Relaxed point defects in Ga2O3 (C2/m)

Each is one defect in a periodic cell, named by the atoms that it adds and removes. Nearby atoms may have rearranged, and its site needn't be the most stable one. Unless it was free, the lattice is the bulk crystal's, which may come from another functional.

O in place of one Ga atom (Ga31O49, charge -5), loosely relaxed in r2SCAN:
80
Lattice="7.5161 1.5195 -5.6375 -6.1277 7.5977 -0.0025 4.7393 7.5977 5.6425" pbc="T T T"
O 3.256 6.002 -5.081
Ga 6.283 1.441 -4.503
Ga 6.213 4.493 -4.524
O 7.238 2.995 -4.314
O 1.059 7.467 -4.298
Ga 2.853 4.472 -3.918
Ga 3.053 10.567 -3.893
Ga 2.977 7.563 -3.831
O 4.952 1.455 -3.193
O 4.887 4.383 -3.243
O 4.782 7.265 -3.248
O 8.844 4.671 -2.664
O 2.701 9.081 -2.694
O 2.74 5.873 -2.617
O 2.801 2.941 -2.522
O 8.799 7.674 -2.392
Ga 4.63 12.243 -1.979
Ga 4.731 5.898 -1.895
Ga 4.942 2.901 -1.849
Ga -1.217 7.58 -1.801
O 0.529 4.629 -1.497
O 0.702 7.634 -1.453
O 0.733 10.593 -1.456
O 6.629 5.976 -1.399
O 6.465 12.144 -1.379
Ga 1.439 3.052 -1.273
O 6.417 9.069 -1.254
Ga 1.705 6.122 -1.098
Ga 7.443 7.6 -1.119
Ga 7.387 10.56 -1.114
Ga 1.741 12.1 -1.072
Ga 1.887 9.122 -0.995
O 4.446 4.285 -0.731
O -1.699 6.106 -0.656
O 4.342 13.847 -0.736
O -1.634 9.059 -0.647
O 10.47 9.178 -0.612
O 3.699 11.447 -0.565
O 3.79 6.619 -0.438
O 3.49 9.076 0.064
O 1.861 3.056 0.493
O -4.125 7.536 0.512
O 8.073 7.615 0.638
O 8.068 10.602 0.601
O 1.54 6.134 0.719
O 1.117 9.18 0.79
Ga 4.463 10.506 0.845
O 1.661 12.253 0.762
Ga 4.487 7.734 0.888
Ga 4.718 4.796 1.001
Ga 4.759 13.544 1.022
Ga -1.182 9.245 1.138
Ga -1.425 6.059 1.168
O 5.672 11.98 1.324
O -0.426 4.531 1.419
O 5.686 6.307 1.425
O 5.684 9.136 1.405
Ga 1.473 4.547 1.7
O -0.594 7.578 1.689
O -0.511 10.904 1.653
Ga 7.571 9.117 1.751
Ga 1.451 13.776 1.832
Ga 1.328 7.633 1.904
Ga 1.383 10.73 1.896
O 3.364 4.749 2.327
O -2.67 9.402 2.282
O 3.287 7.676 2.449
O 3.326 10.667 2.441
O 3.482 13.674 2.423
O 1.442 15.231 3.176
O 1.274 9.187 3.309
O 1.365 12.246 3.273
Ga 3.224 6.194 3.772
Ga 3.23 9.157 3.822
Ga 3.349 12.189 3.812
O 5.169 9.118 4.123
O -0.958 13.714 4.114
Ga 0.061 15.211 4.423
Ga -0.047 12.154 4.469
O 2.983 10.678 4.985

O in place of one Ga atom (Ga31O49, charge +2, atomic moments summing to 0.8 μB), loosely relaxed in r2SCAN:
80
Lattice="7.5161 1.5195 -5.6375 -6.1277 7.5977 -0.0025 4.7393 7.5977 5.6425" pbc="T T T"
O 3.259 6.09 -5.044
Ga 6.108 1.524 -4.451
Ga 6.088 4.59 -4.496
O 7.072 3.071 -4.07
O 0.973 7.609 -4.116
Ga 2.885 4.565 -3.898
Ga 2.895 7.579 -3.897
Ga 2.908 10.677 -3.889
O 4.747 1.496 -3.171
O 4.744 4.587 -3.209
O 4.799 7.603 -3.186
O 4.81 10.643 -3.193
O 2.849 9.126 -2.59
O 2.698 3.041 -2.497
O 2.743 6.102 -2.483
O 2.751 12.148 -2.474
Ga 4.544 3.063 -1.816
Ga 4.645 6.079 -1.797
Ga -1.645 7.648 -1.809
Ga 4.635 12.155 -1.774
Ga 4.661 9.11 -1.75
O 0.347 10.716 -1.715
O 6.558 9.109 -1.46
O 6.557 12.158 -1.513
O 0.434 4.619 -1.447
O 6.536 6.052 -1.435
Ga 1.376 3.055 -1.181
O 0.58 7.678 -1.156
Ga 7.533 10.639 -1.177
Ga 1.429 12.128 -1.166
Ga 1.577 6.017 -1.078
Ga 7.505 7.569 -1.121
O 1.348 8.809 -0.855
O 4.208 4.567 -0.634
O -1.793 6.152 -0.625
O 4.262 7.59 -0.622
O -1.836 9.139 -0.633
O 10.39 9.145 -0.599
O 4.269 10.629 -0.635
O 4.266 13.663 -0.598
O 1.845 8.865 0.388
O 1.864 3.038 0.591
O -4.279 7.616 0.604
O 8.003 7.597 0.632
O 8.008 10.644 0.59
O 1.869 12.136 0.612
O 1.922 6.036 0.696
Ga 4.708 4.558 1.136
Ga -1.379 9.118 1.146
Ga 4.729 10.645 1.138
Ga -1.374 6.09 1.164
Ga 4.726 7.584 1.158
Ga 4.734 13.687 1.176
O -0.34 10.639 1.311
O -0.391 4.563 1.44
O 5.719 6.064 1.447
O -0.368 7.608 1.448
O 5.708 9.117 1.439
O 5.725 12.159 1.437
Ga 7.606 9.133 1.738
Ga 1.516 4.51 1.805
Ga 1.494 13.698 1.764
Ga 1.472 7.469 1.912
Ga 1.467 10.769 1.901
O 3.364 10.632 2.423
O 3.414 4.541 2.479
O 3.368 7.626 2.456
O 3.401 13.717 2.494
O 1.329 9.139 3.077
O 1.345 6.043 3.229
O 1.347 12.214 3.201
O 1.276 15.205 3.166
Ga 3.228 6.067 3.907
Ga 3.229 9.132 3.851
Ga 3.267 12.212 3.88
O 5.109 9.144 4.212
O -1.016 13.688 4.208
Ga -0.021 12.175 4.482
Ga -0.044 15.213 4.479
O 2.879 10.67 4.995

O in place of one Ga atom (Ga31O49, charge -2, atomic moments summing to 0.9 μB), loosely relaxed in r2SCAN:
80
Lattice="7.5161 1.5195 -5.6375 -6.1277 7.5977 -0.0025 4.7393 7.5977 5.6425" pbc="T T T"
O 3.238 6.096 -5.012
Ga 6.117 4.564 -4.47
Ga 6.16 1.534 -4.381
O 7.149 3.066 -4.259
O 1.022 7.602 -4.293
Ga 2.933 10.598 -3.869
Ga 2.879 4.591 -3.84
Ga 2.92 7.65 -3.848
O 4.717 1.535 -3.23
O 4.745 4.597 -3.22
O 4.854 7.543 -3.185
O 2.872 9.134 -2.654
O 2.715 3.066 -2.482
O 2.744 12.16 -2.467
O 2.729 6.122 -2.449
Ga 4.618 3.037 -1.772
Ga 4.62 6.068 -1.788
Ga -1.558 7.619 -1.768
Ga 4.557 9.121 -1.798
Ga 4.618 12.161 -1.793
O 0.233 7.542 -1.654
O 6.507 9.116 -1.487
O 0.272 10.645 -1.538
O 6.534 12.19 -1.455
O 0.424 4.636 -1.413
O 6.526 6.012 -1.446
Ga 1.405 3.111 -1.15
Ga 7.442 7.557 -1.172
Ga 7.481 10.643 -1.166
Ga 1.347 11.991 -1.205
Ga 1.377 6.297 -1.139
O 4.159 4.584 -0.611
O -1.966 6.053 -0.627
O 4.331 7.595 -0.61
O -2 9.125 -0.626
O 10.41 9.133 -0.559
O 4.296 10.648 -0.615
O 4.282 13.675 -0.605
O 1.868 8.782 -0.515
O -4.196 7.604 0.52
O 1.883 3.037 0.618
O 1.861 6.091 0.647
O 7.957 7.599 0.581
O 7.939 10.661 0.601
O 1.86 12.125 0.579
O 1.975 9.049 0.82
Ga 4.708 4.55 1.13
Ga -1.394 6.072 1.112
Ga -1.38 9.124 1.09
Ga 4.72 7.583 1.173
Ga 4.729 10.645 1.162
Ga 4.736 13.697 1.185
O -0.383 4.561 1.428
O 5.724 6.06 1.436
O -0.384 7.599 1.389
O 5.712 9.114 1.45
O -0.383 10.641 1.413
O 5.716 12.164 1.463
Ga 7.63 9.129 1.741
Ga 1.508 13.667 1.718
Ga 1.516 4.53 1.771
Ga 1.488 10.711 1.822
Ga 1.482 7.503 1.899
O -2.652 9.199 2.444
O 3.339 13.609 2.398
O 3.4 4.579 2.468
O 3.419 7.574 2.523
O 3.395 10.637 2.475
O 1.329 15.192 3.121
O 1.33 6.065 3.221
O 1.334 9.112 3.195
O 1.328 12.154 3.174
Ga 3.247 6.086 3.927
Ga 3.236 9.122 3.911
Ga 3.273 12.188 3.86
O 5.148 9.171 4.171
O -0.973 13.697 4.161
Ga 0.009 15.236 4.44
Ga 0.015 12.186 4.504
O 2.871 10.662 5.024

O in place of one Ga atom (Ga31O49, charge -4, atomic moments summing to 0.9 μB), loosely relaxed in r2SCAN:
80
Lattice="7.5161 1.5195 -5.6375 -6.1277 7.5977 -0.0025 4.7393 7.5977 5.6425" pbc="T T T"
O 3.255 6.014 -5.078
Ga 6.257 1.465 -4.494
Ga 6.172 4.521 -4.522
O 7.197 3.024 -4.311
O 1.044 7.49 -4.305
Ga 2.878 4.497 -3.897
Ga 2.966 7.583 -3.856
Ga 3.014 10.573 -3.906
O 4.766 7.317 -3.258
O 4.915 1.477 -3.189
O 4.86 4.432 -3.215
O 2.634 9.097 -2.731
O 2.718 5.911 -2.584
O 2.71 12.26 -2.588
O 2.801 2.956 -2.495
Ga 4.681 5.985 -1.881
Ga 4.631 12.186 -1.943
Ga 4.859 2.953 -1.821
Ga -1.274 7.598 -1.785
O 0.488 4.593 -1.499
O 0.638 7.646 -1.459
O 6.574 6.039 -1.405
O 0.649 10.597 -1.448
O 6.486 12.132 -1.404
O 6.462 9.089 -1.272
Ga 1.43 3.037 -1.246
Ga 1.584 6.106 -1.13
Ga 7.473 7.623 -1.122
Ga 7.438 10.569 -1.118
Ga 1.575 12.147 -1.115
Ga 1.855 9.128 -1.049
O 4.377 4.383 -0.7
O 4.303 13.757 -0.707
O -1.722 6.104 -0.648
O -1.681 9.087 -0.637
O 10.462 9.143 -0.62
O 3.779 11.276 -0.525
O 3.795 6.798 -0.443
O 3.672 9.111 -0.177
O 1.842 3.047 0.526
O -4.144 7.549 0.501
O 8.088 7.608 0.634
O 8.08 10.621 0.614
O 1.596 6.092 0.694
O 1.729 12.247 0.711
O 1.312 9.152 0.757
Ga 4.573 7.735 0.938
Ga 4.584 10.519 0.952
Ga 4.73 4.745 1.055
Ga 4.762 13.57 1.062
Ga -1.423 6.069 1.173
Ga -1.262 9.217 1.154
O -0.427 4.538 1.437
O 5.709 6.263 1.429
O 5.741 9.123 1.441
O 5.705 12.016 1.359
O -0.54 7.592 1.631
O -0.465 10.833 1.582
Ga 1.473 4.535 1.73
Ga 7.647 9.117 1.762
Ga 1.434 10.709 1.848
Ga 1.479 13.76 1.815
Ga 1.38 7.61 1.872
O -2.708 9.374 2.302
O 3.379 4.7 2.364
O 3.326 7.668 2.427
O 3.356 10.643 2.432
O 3.473 13.67 2.439
O 1.309 6.129 3.225
O 1.365 12.219 3.233
O 1.435 15.214 3.177
O 1.302 9.167 3.277
Ga 3.224 6.139 3.795
Ga 3.226 9.136 3.83
Ga 3.317 12.183 3.823
O 5.158 9.111 4.131
O -0.971 13.684 4.12
Ga 0.041 15.194 4.411
Ga -0.029 12.137 4.463
O 2.95 10.669 4.982

Ga in place of one O atom (Ga33O47, charge +1), loosely relaxed in r2SCAN:
80
Lattice="7.5161 1.5195 -5.6375 -6.1277 7.5977 -0.0025 4.7393 7.5977 5.6425" pbc="T T T"
O 3.233 6.106 -5.02
Ga 6.086 1.565 -4.518
Ga 6.107 4.668 -4.454
O 7.072 3.09 -4.217
O 0.938 7.633 -4.146
Ga 2.885 4.592 -3.851
Ga 2.856 7.609 -3.859
Ga 2.843 10.652 -3.854
O 4.78 1.521 -3.173
O 4.754 4.607 -3.163
O 4.711 10.655 -3.152
O 4.725 7.602 -3.064
O 2.701 3.068 -2.454
O 2.681 6.103 -2.477
O 2.675 9.117 -2.485
O 2.671 12.172 -2.452
O 8.819 7.5 -2.388
Ga 4.568 3.059 -1.774
Ga -1.572 7.586 -1.794
Ga 4.55 9.122 -1.776
Ga 4.577 12.174 -1.786
Ga 4.55 6.069 -1.726
O 6.691 9.11 -1.66
O 0.315 4.489 -1.513
O 0.325 10.688 -1.52
O 6.489 12.229 -1.464
O 6.454 6.09 -1.37
Ga 1.27 6.004 -1.285
O 0.33 7.594 -1.294
Ga 1.278 9.177 -1.283
Ga 1.366 3.024 -1.144
Ga 1.346 12.162 -1.134
Ga 7.54 7.512 -1.046
Ga 7.448 10.75 -1.031
O -1.961 6.062 -0.655
O -1.966 9.114 -0.674
O 10.351 9.108 -0.653
O 4.277 4.537 -0.6
O 4.429 10.625 -0.629
O 4.219 13.687 -0.615
O 4.154 7.604 -0.444
O 2.046 5.828 0.377
O 2.093 9.375 0.361
O 1.796 3.034 0.629
O -4.269 7.605 0.63
O 1.88 12.132 0.616
O 7.958 7.593 0.692
O 8.021 10.658 0.668
Ga 2.336 7.598 0.934
Ga -1.531 6.297 1.132
Ga -1.542 8.866 1.102
Ga 4.721 13.689 1.14
Ga 4.714 4.405 1.17
Ga 5.029 7.535 1.249
Ga 4.7 10.64 1.187
O -0.461 4.737 1.428
O 5.807 9.161 1.362
O -0.446 10.424 1.385
O 5.715 12.167 1.443
O 5.776 5.915 1.472
Ga 1.461 4.571 1.752
Ga 7.658 9.151 1.836
Ga 1.465 10.598 1.75
Ga 1.54 13.614 1.802
Ga 0.511 7.617 2.337
O 3.551 7.581 2.42
O 3.369 4.555 2.46
O 3.359 10.585 2.467
O 3.399 13.676 2.475
O 1.321 12.118 3.16
O 1.286 15.183 3.156
O 1.275 9.219 3.287
Ga 3.226 6.067 3.845
Ga 3.198 9.131 3.886
Ga 3.166 12.121 3.882
O 5.122 9.107 4.151
O -1.011 13.697 4.212
Ga 0.004 12.196 4.482
Ga -0.006 15.206 4.507
O 2.85 10.638 5.057

Ga in place of one O atom (Ga33O47, charge +3), loosely relaxed in r2SCAN:
80
Lattice="7.5161 1.5195 -5.6375 -6.1277 7.5977 -0.0025 4.7393 7.5977 5.6425" pbc="T T T"
O 3.216 6.072 -5.017
Ga 6.153 1.521 -4.494
Ga 6.149 4.574 -4.448
O 7.147 3.039 -4.21
O 1 7.59 -4.175
Ga 2.885 4.518 -3.867
Ga 2.86 7.484 -3.771
Ga 2.874 10.738 -3.786
O 4.797 4.518 -3.16
O 4.787 7.593 -3.239
O 4.795 10.634 -3.192
O 4.823 1.499 -3.138
O 2.738 9.129 -2.598
O 2.738 5.997 -2.47
O 2.722 2.981 -2.434
O 2.729 12.154 -2.418
Ga -1.243 7.609 -1.873
Ga 4.659 9.134 -1.875
Ga 4.645 6.011 -1.831
Ga 4.615 3.027 -1.743
Ga 4.618 12.146 -1.705
O 0.378 4.585 -1.353
O 6.51 6.084 -1.392
O 0.55 7.59 -1.382
O 6.516 9.101 -1.407
O 0.408 10.585 -1.402
O 6.52 12.172 -1.427
Ga 1.343 3.01 -1.145
Ga 1.49 6.032 -1.079
Ga 7.525 7.595 -1.107
Ga 1.524 9.134 -1.128
Ga 7.493 10.642 -1.14
Ga 1.363 12.145 -1.127
O 4.111 7.59 -0.823
O 4.294 4.55 -0.575
O -1.927 6.229 -0.581
O -1.917 8.995 -0.578
O 10.292 9.132 -0.579
O 4.262 10.572 -0.604
O 4.211 13.635 -0.536
Ga -3.528 7.608 -0.31
O 1.885 3.041 0.625
O 7.965 10.606 0.636
O 1.856 12.17 0.641
O 2.004 6.109 0.684
O 7.993 7.592 0.679
O 1.99 9.105 0.659
Ga 4.448 7.583 0.895
Ga 4.722 4.59 1.219
Ga -1.316 6.08 1.19
Ga -1.325 9.152 1.202
Ga 4.697 10.573 1.191
Ga 4.772 13.628 1.202
O -0.35 4.566 1.477
O -0.356 7.616 1.47
O 5.628 8.956 1.55
O -0.366 10.676 1.45
O 5.713 12.082 1.493
O 5.632 6.223 1.552
Ga 1.558 4.569 1.811
Ga 1.512 7.61 1.847
Ga 7.675 9.122 1.788
Ga 1.531 10.652 1.8
Ga 1.544 13.661 1.777
O 3.399 4.542 2.536
O 3.499 7.606 2.526
O 3.379 10.672 2.522
O 3.427 13.703 2.52
O 1.344 6.091 3.213
Ga 5.478 7.616 3.212
O 1.331 9.125 3.194
O 1.325 12.23 3.195
O 1.25 15.209 3.275
Ga 3.215 12.184 3.892
Ga 3.152 6.03 3.992
Ga 3.135 9.193 3.982
O 5.052 9.101 4.256
O -1.059 13.734 4.268
Ga -0.038 12.209 4.486
O 2.809 10.718 5.088

Ga in place of one O atom (Ga33O47, charge +5), loosely relaxed in r2SCAN:
80
Lattice="7.5161 1.5195 -5.6375 -6.1277 7.5977 -0.0025 4.7393 7.5977 5.6425" pbc="T T T"
O 3.228 6.076 -5.012
Ga 6.115 1.503 -4.473
Ga 6.148 4.588 -4.418
O 0.923 7.551 -4.211
O 7.077 3.036 -4.106
Ga 2.836 4.57 -3.889
Ga 2.813 7.587 -3.888
Ga 2.867 10.623 -3.924
O 4.776 1.529 -3.159
O 4.784 4.556 -3.136
O 4.725 7.618 -3.138
O 4.727 10.627 -3.137
O 2.709 6.075 -2.475
O 2.819 12.186 -2.531
O 2.713 3.103 -2.429
O 2.644 9.113 -2.435
Ga 4.641 6.082 -1.952
Ga 4.58 3.043 -1.834
Ga 4.483 9.12 -1.823
Ga -1.54 7.642 -1.727
Ga 4.633 12.043 -1.728
O 0.348 4.591 -1.389
O 6.583 6.113 -1.382
O 0.346 7.675 -1.365
O 6.487 12.115 -1.398
Ga 1.307 6.131 -1.284
Ga 7.686 7.617 -1.297
Ga 1.338 3.054 -1.17
O 6.406 9.001 -1.241
O 0.369 10.787 -1.216
Ga 1.602 12.235 -1.231
Ga 1.37 9.177 -1.078
Ga 7.455 10.587 -1.08
O 10.414 9.057 -0.656
O -1.926 6.116 -0.616
O -1.884 9.204 -0.617
O 4.164 10.56 -0.566
O 4.102 13.571 -0.604
O 4.316 4.656 -0.541
O 4.233 7.398 -0.492
Ga 5.793 7.738 0.454
Ga -0.291 11.928 0.503
O 1.836 3.047 0.594
O 1.891 6.166 0.555
O -4.296 7.582 0.617
O 7.756 7.601 0.602
O 1.646 12.16 0.65
O 1.908 9.072 0.703
O 8.015 10.628 0.652
Ga 3.74 5.889 0.813
Ga -1.501 6.08 1.14
Ga -1.513 9.183 1.163
Ga 4.671 10.561 1.216
Ga 4.69 13.613 1.176
O 5.634 6.064 1.376
O -0.411 4.625 1.536
O -0.578 7.618 1.536
O 5.668 12.099 1.46
O 5.724 9.118 1.609
O -0.343 10.526 1.616
Ga 1.491 4.525 1.744
Ga 1.235 7.659 1.736
Ga 7.644 9.213 1.901
Ga 1.557 10.529 1.961
Ga 1.508 13.69 1.956
O 3.356 4.836 2.34
O 3.361 13.685 2.477
O 3.373 10.598 2.568
O 1.438 6.236 3.078
O 1.324 12.141 3.205
O 1.315 15.218 3.202
O 1.362 9.003 3.272
Ga 3.205 12.194 3.919
Ga 3.247 5.921 3.986
Ga 3.172 9.223 4.109
O 5.06 9.122 4.247
O -1.013 13.652 4.159
Ga -0.02 12.13 4.499
Ga -0.059 15.196 4.487
O 2.797 10.725 5.132

Ga in place of one O atom (Ga33O47, charge -1), loosely relaxed in r2SCAN:
80
Lattice="7.5161 1.5195 -5.6375 -6.1277 7.5977 -0.0025 4.7393 7.5977 5.6425" pbc="T T T"
O 3.206 6.06 -5.025
Ga 6.078 1.47 -4.481
Ga 6.092 4.468 -4.459
O 7.09 2.963 -4.187
O 0.947 7.575 -4.122
Ga 2.867 4.55 -3.857
Ga 2.849 7.578 -3.857
Ga 2.854 10.633 -3.843
O 4.772 1.506 -3.156
O 4.746 4.538 -3.176
O 4.655 7.51 -3.133
O 4.665 10.692 -3.144
O 2.689 3.053 -2.472
O 2.657 6.052 -2.464
O 2.678 9.094 -2.461
O 2.681 12.13 -2.422
O 8.926 7.353 -2.319
Ga 4.586 3.057 -1.781
Ga 4.56 6.089 -1.776
Ga 4.574 9.117 -1.829
Ga 4.598 12.142 -1.772
Ga -1.562 7.596 -1.699
O 6.65 9.108 -1.662
O 0.36 10.644 -1.451
O 6.52 12.16 -1.459
O 0.365 4.56 -1.41
O 6.471 6.075 -1.407
O 0.359 7.601 -1.258
Ga 1.387 3.051 -1.125
Ga 1.378 6.052 -1.125
Ga 7.559 7.529 -1.131
Ga 1.377 9.15 -1.146
Ga 7.565 10.692 -1.139
Ga 1.357 12.161 -1.123
O -1.995 9.179 -0.652
O 4.232 4.578 -0.648
O -2.003 6.02 -0.64
O 4.29 7.638 -0.6
O 10.378 9.098 -0.619
O 4.36 10.606 -0.632
O 4.31 13.627 -0.56
O 2.145 5.918 0.543
O 2.133 9.305 0.524
O 1.868 3.023 0.639
O -4.31 7.581 0.633
O 7.977 7.617 0.64
O 8.005 10.625 0.627
O 1.93 12.195 0.622
Ga 4.659 4.66 1.133
Ga -1.461 5.948 1.144
Ga 4.836 7.641 1.149
Ga -1.454 9.262 1.138
Ga 4.687 10.642 1.156
Ga 4.722 13.643 1.208
O -0.394 10.817 1.341
O -0.402 4.405 1.435
O 5.767 9.17 1.414
O 5.748 6.11 1.451
Ga 1.898 7.614 1.493
O 5.715 12.132 1.474
Ga 1.474 4.544 1.824
Ga 7.641 9.131 1.814
Ga 1.471 10.666 1.792
Ga 1.518 13.679 1.798
Ga -0.271 7.603 1.954
O 3.413 4.533 2.499
O 3.502 7.614 2.474
O 3.423 10.681 2.496
O 3.394 13.708 2.505
O 1.322 12.19 3.16
O 1.308 15.209 3.181
O 1.41 9.361 3.29
Ga 3.226 6.024 3.905
Ga 3.221 9.144 3.896
Ga 3.204 12.141 3.874
O 5.131 9.128 4.199
O -1.002 13.68 4.213
Ga -0.001 12.158 4.47
Ga -0.009 15.203 4.504
O 2.87 10.643 5.061

Ga in place of one O atom (Ga33O47, charge -3), loosely relaxed in r2SCAN:
80
Lattice="7.5161 1.5195 -5.6375 -6.1277 7.5977 -0.0025 4.7393 7.5977 5.6425" pbc="T T T"
O 3.31 5.928 -4.99
Ga 6.192 1.536 -4.511
Ga 6.067 4.655 -4.489
O 7.055 3.124 -4.223
O 0.972 7.563 -4.238
Ga 2.887 4.497 -3.832
Ga 2.906 7.543 -3.782
Ga 2.871 10.717 -3.827
O 4.818 1.507 -3.272
O 4.776 4.543 -3.148
O 4.928 7.518 -2.865
O 4.929 10.731 -2.89
O 2.749 2.985 -2.48
O 2.717 12.205 -2.482
O 2.715 6.036 -2.441
O 2.71 9.115 -2.248
Ga -1.506 7.581 -1.853
Ga 4.668 3.061 -1.835
Ga 4.61 6.079 -1.676
Ga 4.563 9.133 -1.683
Ga 4.641 12.178 -1.739
O 0.44 4.477 -1.521
O 0.415 7.566 -1.527
O 0.437 10.66 -1.492
O 6.536 6.026 -1.381
O 6.544 12.26 -1.366
O 6.493 9.151 -1.343
Ga 1.342 6.032 -1.161
Ga 7.445 7.603 -1.234
Ga 7.459 10.694 -1.157
Ga 1.436 12.137 -1.153
Ga 1.423 2.956 -1.144
Ga 1.317 9.099 -1.081
O -1.652 6.01 -0.754
O -1.61 9.158 -0.756
O 4.253 4.537 -0.604
O 10.383 9.111 -0.622
O 4.21 13.675 -0.625
O 4.209 7.586 -0.495
O 4.211 10.683 -0.512
Ga -3.589 7.608 0.544
O 8.023 7.562 0.498
O 1.841 3.207 0.604
O 1.866 6.114 0.59
O 7.999 10.617 0.602
O 1.837 12.107 0.627
O 1.834 9.146 0.668
Ga -1.596 6.238 1.138
Ga -1.581 8.973 1.136
Ga 4.741 13.648 1.123
Ga 4.691 4.502 1.182
Ga 4.737 7.567 1.227
Ga 4.718 10.602 1.22
O -0.496 4.674 1.429
O 5.724 6.029 1.418
O 5.748 9.093 1.437
O -0.491 10.554 1.442
O -0.343 7.601 1.508
O 5.726 12.127 1.452
Ga 7.693 9.072 1.676
Ga 1.525 13.663 1.694
Ga 1.423 4.633 1.755
Ga 1.497 7.612 1.763
Ga 1.403 10.63 1.813
O 3.4 13.628 2.377
O 3.346 4.59 2.458
O 3.353 7.606 2.471
O 3.342 10.63 2.464
O 1.378 15.174 2.944
O 1.316 6.087 3.165
O 1.311 9.14 3.217
O 1.32 12.166 3.165
Ga 3.262 12.113 3.802
Ga 3.185 6.071 3.854
Ga 3.175 9.125 3.885
O 5.066 9.136 4.041
O -1.055 13.663 4.062
Ga 0.005 15.204 4.299
Ga 0.051 12.259 4.549
O 2.848 10.646 5.015

Ga in place of one O atom (Ga33O47, charge +2, atomic moments summing to 0.8 μB), loosely relaxed in r2SCAN:
80
Lattice="7.5161 1.5195 -5.6375 -6.1277 7.5977 -0.0025 4.7393 7.5977 5.6425" pbc="T T T"
O 3.256 6.117 -5.01
Ga 6.08 1.556 -4.535
Ga 6.088 4.623 -4.465
O 7.074 3.072 -4.217
O 0.942 7.634 -4.174
Ga 2.85 7.616 -3.853
Ga 2.845 10.653 -3.855
Ga 2.888 4.601 -3.85
O 4.788 1.522 -3.174
O 4.756 4.611 -3.15
O 4.733 10.644 -3.149
O 4.745 7.621 -3.044
O 2.692 6.119 -2.463
O 2.681 9.116 -2.467
O 2.677 12.167 -2.46
O 2.707 3.074 -2.449
Ga 4.558 3.07 -1.761
Ga -1.581 7.585 -1.808
Ga 4.563 9.146 -1.768
Ga 4.574 12.173 -1.777
Ga 4.576 6.064 -1.741
O 6.663 9.118 -1.617
O 0.313 4.475 -1.502
O 0.314 10.698 -1.491
O 6.467 6.092 -1.364
O 0.308 7.585 -1.368
O 6.485 12.21 -1.437
Ga 1.247 6.008 -1.318
Ga 1.24 9.163 -1.318
Ga 1.369 3.007 -1.147
Ga 1.361 12.164 -1.137
Ga 7.546 7.526 -1.049
Ga 7.485 10.741 -1.038
O -1.943 9.107 -0.655
O 10.337 9.106 -0.676
O 4.225 4.564 -0.589
O -1.942 6.072 -0.633
O 4.332 10.628 -0.613
O 4.188 13.695 -0.627
O 4.179 7.608 -0.387
O 1.891 5.926 0.423
O 1.917 9.252 0.411
O 1.817 3.042 0.625
O -4.247 7.608 0.644
O 1.896 12.108 0.615
O 7.94 7.591 0.695
O 8.052 10.674 0.665
Ga 2.569 7.586 0.787
Ga -1.52 6.231 1.147
Ga -1.512 8.927 1.114
Ga 4.713 13.701 1.129
Ga 4.706 4.441 1.171
Ga 4.705 10.671 1.185
Ga 5.146 7.561 1.316
O -0.473 4.683 1.432
O 5.832 9.212 1.378
O -0.452 10.475 1.403
O 5.719 12.187 1.44
O 5.805 5.91 1.481
Ga 1.443 4.553 1.762
Ga 7.685 9.167 1.837
Ga 1.456 10.605 1.76
Ga 1.564 13.598 1.807
Ga 0.453 7.606 2.319
O 3.562 7.576 2.386
O 3.35 4.576 2.453
O 3.349 10.56 2.452
O 3.4 13.661 2.473
O 1.279 6.042 3.193
O 1.265 9.15 3.215
O 1.327 12.107 3.176
O 1.283 15.185 3.165
Ga 3.23 6.065 3.836
Ga 3.216 9.121 3.864
Ga 3.164 12.116 3.893
O 5.124 9.091 4.159
O -1.012 13.691 4.21
Ga 0 12.189 4.494
Ga 0.003 15.193 4.525
O 2.827 10.613 5.04

Ga in place of one O atom (Ga33O47, charge +4, atomic moments summing to 0.7 μB), loosely relaxed in r2SCAN:
80
Lattice="7.5161 1.5195 -5.6375 -6.1277 7.5977 -0.0025 4.7393 7.5977 5.6425" pbc="T T T"
O 3.206 6.083 -5.001
Ga 6.165 1.53 -4.498
Ga 6.143 4.587 -4.451
O 7.144 3.053 -4.208
O 0.991 7.588 -4.16
Ga 2.882 4.506 -3.872
Ga 2.822 7.435 -3.693
Ga 2.83 10.808 -3.701
O 4.748 7.63 -3.28
O 4.796 4.525 -3.157
O 4.762 10.617 -3.226
O 4.831 1.501 -3.135
O 2.718 9.139 -2.618
O 2.723 2.974 -2.432
O 2.729 5.967 -2.443
O 2.709 12.185 -2.377
Ga -1.142 7.605 -1.936
Ga 4.661 9.139 -1.892
Ga 4.608 3.04 -1.761
Ga 4.641 5.997 -1.818
Ga 4.618 12.16 -1.685
O 6.497 6.092 -1.396
O 0.593 7.585 -1.362
O 6.516 9.104 -1.427
O 0.395 10.57 -1.393
O 6.521 12.173 -1.43
O 0.37 4.587 -1.336
Ga 1.344 3.009 -1.133
Ga 7.521 7.598 -1.108
Ga 1.546 9.144 -1.105
Ga 7.495 10.643 -1.145
Ga 1.328 12.147 -1.103
Ga 1.501 6.013 -1.04
O 4.102 7.592 -0.846
O 4.282 4.535 -0.57
O -1.956 6.266 -0.577
O -1.954 8.95 -0.572
O 10.295 9.135 -0.574
O 4.255 10.576 -0.62
Ga -3.385 7.6 -0.509
O 4.217 13.648 -0.531
O 1.877 3.038 0.645
O 7.976 10.604 0.63
O 1.859 12.158 0.649
O 2.027 6.115 0.708
O 7.999 7.588 0.676
O 2.01 9.102 0.672
Ga 4.419 7.576 0.882
Ga 4.718 4.583 1.228
Ga -1.318 6.086 1.206
Ga -1.328 9.155 1.216
Ga 4.69 10.563 1.179
Ga 4.783 13.614 1.196
O -0.355 7.621 1.449
O -0.365 10.67 1.443
O -0.352 4.577 1.473
O 5.617 6.219 1.533
O 5.617 8.948 1.527
O 5.713 12.068 1.493
Ga 1.558 4.591 1.831
Ga 7.666 9.125 1.766
Ga 1.533 10.64 1.812
Ga 1.533 13.654 1.763
Ga 1.504 7.616 1.866
O 3.506 7.603 2.54
O 3.389 10.66 2.527
O 3.437 13.695 2.521
O 3.404 4.539 2.553
O 1.344 6.098 3.217
Ga 5.452 7.618 3.177
O 1.336 9.123 3.197
O 1.33 12.232 3.198
O 1.232 15.205 3.219
Ga 3.219 12.158 3.866
Ga 3.162 6.038 4
Ga 3.148 9.188 3.992
O 5.081 9.082 4.277
O -1.026 13.758 4.293
Ga -0.036 12.209 4.494
O 2.806 10.721 5.086
